Relaxed crystal structures

B2O2S (P63/mcm), relaxed in r2SCAN:
{"group": "P6_3/mcm", "cell": {"a": 9.061, "c": 6.846}, "sites": [["B", "12j", 0.5116, 0.1843, 0.25], ["O", "12j", 0.8211, 0.4811, 0.25], ["S", "6g", 0.2984, 0, 0.25]]}

Zn(OH)2 (P212121), relaxed in r2SCAN:
{"group": "P2_12_12_1", "cell": {"a": 4.915, "b": 5.237, "c": 8.069}, "sites": [["Zn", "4a", 0.062, 0.6553, 0.6272], ["O", "4a", 0.1342, 0.1105, 0.0822], ["O", "4a", 0.1883, 0.3347, 0.7198], ["H", "4a", 0.1946, 0.9364, 0.1093], ["H", "4a", 0.3577, 0.3614, 0.7834]]}

TeO2F2 (P21/c), relaxed in r2SCAN:
{"group": "P2_1/c", "cell": {"a": 5.885, "b": 4.808, "c": 5.191, "beta": 118.39}, "sites": [["Te", "2a", 0, 0, 0], ["O", "4e", 0.8893, 0.1856, 0.2445], ["F", "4e", 0.3308, 0.14, 0.2032]]}
